Relaxed surfaces of NaBGeSi2O8 (P-1)

Miller indices refer to the conventional cell with roughly a = 7.5 Å, b = 7.2 Å, c = 6.9 Å, alpha = 107.0°, beta = 100.6°, gamma = 115.7°. A slab's termination, or an adsorbate's site, needn't be the most stable one. Unless it was free, the lattice is the bulk crystal's, which may come from another functional.

A (001) slab (4 B, 4 Ge, 4 Na, 32 O and 8 Si atoms), relaxed in r2SCAN+rVV10:
52
Lattice="7.1643 0 0 -3.3037 6.7929 0 0 0 27.2382" pbc="T T F"
O 6.056 1.196 7.397
Na 0.942 1.464 8.08
Ge 4.918 0.962 8.576
O 3.413 1.974 8.6
O 0.903 6.146 8.714
O 3.864 4.64 9.066
O 1.479 3.564 9.15
O -0.963 4.384 9.227
B -2.074 5.146 9.36
Si 3.058 3.289 9.459
Si 0.569 4.86 9.592
O -1.993 6.451 9.848
O 5.57 1.348 10.185
O 3.185 3.059 11.069
O 0.736 5.018 11.187
Si -1.899 6.617 11.488
Si 5.915 1.159 11.719
O 0.382 1.016 11.916
O 2.871 0.199 12.006
O -2.364 5.188 12.078
B 0.634 6.035 12.251
Ge 4.215 3.588 12.379
O 1.921 6.701 12.442
O 5.621 2.567 12.514
Na 1.013 3.16 12.693
O 0.418 5.258 13.508
O 3.168 3.742 13.73
Na 2.572 5.839 14.546
O -2.036 6.433 14.724
O 1.665 2.298 14.797
Ge -0.629 5.411 14.859
B 2.951 2.964 14.987
O 4.018 2.008 15.232
O -1.215 3.811 15.16
O 6.507 1.191 15.322
Si 0.974 1.048 15.519
Si 5.484 2.382 15.75
O 2.849 3.981 16.051
O 0.4 5.94 16.17
O 1.319 0.859 17.053
O 5.578 2.548 17.39
Si 3.017 4.14 17.646
Si 0.527 5.711 17.779
B -1.504 3.854 17.879
O 4.548 4.616 18.012
O 2.106 5.436 18.088
O -0.278 4.36 18.172
O 2.682 2.853 18.524
O 3.477 0.232 18.638
Ge 1.971 1.244 18.662
Na 5.947 0.743 19.158
O 0.833 1.01 19.841

A (001) slab (6 B, 6 Ge, 6 Na, 48 O and 12 Si atoms), relaxed in r2SCAN+rVV10 with the first 30 atoms held:
78
Lattice="7.1643 0 0 -3.3037 6.7929 0 0 0 33.3741" pbc="T T F"
Na 0.933 3.139 12.827
O 0.469 5.364 13.546
O 3.117 3.636 13.692
Na 2.653 5.86 14.411
O -2.006 6.495 14.786
Ge -0.643 5.41 14.855
O 1.655 2.38 15.003
B 2.986 3 15.03
O -1.243 3.796 14.987
O 6.497 1.217 15.315
O 4.017 2.026 15.315
Si 0.943 1.079 15.587
Si 5.503 2.442 15.782
O 3 4.119 15.998
O 0.364 5.856 16.203
O 1.154 0.85 17.171
O 5.682 2.588 17.376
Si 3.179 4.264 17.593
Si 0.575 5.628 17.787
O 4.665 4.68 18.059
O 2.184 5.489 18.06
B -1.468 3.707 18.344
O 2.761 2.911 18.387
O -0.137 4.327 18.371
Ge 2.16 1.297 18.519
O 3.524 0.212 18.589
Na 6.029 0.846 18.963
O 5.565 3.071 19.682
O 1.049 1.343 19.828
Na 0.585 3.567 20.547
O 5.992 1.129 7.326
Na 0.85 1.453 8.1
Ge 4.894 0.938 8.55
O 3.377 1.929 8.595
O 0.905 6.129 8.805
O 3.851 4.598 8.983
O 1.459 3.533 9.156
O -0.979 4.354 9.2
B -2.1 5.102 9.326
Si 3.046 3.264 9.43
Si 0.542 4.814 9.621
O -2.046 6.388 9.861
O 5.643 1.404 10.101
O 3.217 3.076 11.035
O 0.651 4.933 11.228
Si -1.91 6.591 11.49
Si 5.928 1.16 11.642
O 0.389 1.013 11.899
O 2.871 0.192 11.963
O -2.37 5.197 12.179
B 0.627 6.025 12.223
O 1.937 6.667 12.296
Ge 4.215 3.569 12.375
O 5.614 2.537 12.478
O 3.068 4.169 20.896
Ge 4.467 3.138 20.999
O 6.745 0.039 21.078
B 0.891 0.681 21.151
O 3.888 1.509 21.195
O -1.353 6.514 21.411
O 1.129 5.693 21.475
Si 2.754 5.546 21.732
Si 3.427 0.115 21.884
O 0.867 1.773 22.146
O -1.699 3.63 22.339
O 3.039 5.303 23.273
O 3.564 0.318 23.513
Si 0.975 1.893 23.753
Si -1.528 3.442 23.944
B 3.617 1.604 24.048
O 2.497 2.352 24.174
O 0.059 3.174 24.218
O 4.831 2.108 24.392
O 0.613 0.578 24.569
O -1.86 4.777 24.78
Ge 3.788 5.768 24.824
Na 0.667 5.254 25.274
O 2.69 5.577 26.048
